Relaxed structures: CsRbAs3

In CsRbAs3, one Cs atom in 6 was replaced by K or Sr. All runs used one cell of 30 atoms, in which the atoms and the lattice relaxed.

CsRbAs3 (Fmmm), relaxed in r2SCAN:
{"group": "Fmmm", "cell": {"a": 9.179, "b": 10.313, "c": 16.185}, "sites": [["As", "8i", 0, 0, 0.3528], ["As", "16n", 0.2259, 0, 0.4262], ["Cs", "8f", 0.25, 0.25, 0.25], ["Rb", "8h", 0, 0.2377, 0]]}

K substituting for Cs in CsRbAs3 (Fmmm), 1 in 6, relaxed in r2SCAN:
{"group": "F222", "cell": {"a": 10.261, "b": 15.984, "c": 27.58}, "sites": [["As", "8f", 0, 0.1489, 0], ["As", "16k", 0.0001, 0.0746, 0.0751], ["As", "16k", 0.0031, 0.0749, 0.7434], ["As", "16k", 0.0062, 0.0746, 0.5936], ["As", "16k", 0.0122, 0.1495, 0.3314], ["Cs", "4d", 0.25, 0.25, 0.75], ["Cs", "8h", 0.25, 0.25, 0.0831], ["Cs", "8h", 0.25, 0.25, 0.5848], ["K", "4c", 0.25, 0.25, 0.25], ["Rb", "8e", 0.2357, 0, 0.5], ["Rb", "16k", 0.2364, 0.0011, 0.8328]]}

K substituting for Cs in CsRbAs3 (Fmmm), 1 in 6, relaxed in PBEsol:
{"group": "F222", "cell": {"a": 10.141, "b": 15.737, "c": 27.181}, "sites": [["As", "8f", 0, 0.1513, 0], ["As", "16k", 0.0002, 0.0758, 0.0763], ["As", "16k", 0.0039, 0.0761, 0.7445], ["As", "16k", 0.0071, 0.0758, 0.5923], ["As", "16k", 0.0111, 0.1521, 0.3315], ["Cs", "4d", 0.25, 0.25, 0.75], ["Cs", "8h", 0.25, 0.25, 0.0833], ["Cs", "8h", 0.25, 0.25, 0.5846], ["K", "4c", 0.25, 0.25, 0.25], ["Rb", "8e", 0.2393, 0, 0.5], ["Rb", "16k", 0.24, 0.0007, 0.8328]]}

Sr substituting for Cs in CsRbAs3 (Fmmm), 1 in 6, relaxed in r2SCAN:
{"group": "F222", "cell": {"a": 10.122, "b": 15.611, "c": 27.835}, "sites": [["As", "8f", 0, 0.1516, 0], ["As", "16k", 0.0003, 0.076, 0.9255], ["As", "16k", 0.0053, 0.0769, 0.4013], ["As", "16k", 0.007, 0.0795, 0.254], ["As", "16k", 0.0247, 0.1574, 0.3278], ["Cs", "4d", 0.25, 0.25, 0.75], ["Cs", "8h", 0.25, 0.25, 0.0811], ["Cs", "8h", 0.25, 0.25, 0.5859], ["Rb", "8e", 0.2322, 0, 0.5], ["Rb", "16k", 0.2358, 0.0088, 0.8314], ["Sr", "4c", 0.25, 0.25, 0.25]]}

Sr substituting for Cs in CsRbAs3 (Fmmm), 1 in 6, relaxed in PBEsol:
{"group": "F222", "cell": {"a": 10.001, "b": 15.349, "c": 27.486}, "sites": [["As", "8f", 0, 0.1544, 0], ["As", "16k", 0.0002, 0.0775, 0.9244], ["As", "16k", 0.0069, 0.0781, 0.4024], ["As", "16k", 0.0083, 0.0807, 0.253], ["As", "16k", 0.0221, 0.1602, 0.3279], ["Cs", "4d", 0.25, 0.25, 0.75], ["Cs", "8h", 0.25, 0.25, 0.0815], ["Cs", "8h", 0.25, 0.25, 0.5854], ["Rb", "8e", 0.2356, 0, 0.5], ["Rb", "16k", 0.2392, 0.0086, 0.8312], ["Sr", "4c", 0.25, 0.25, 0.25]]}
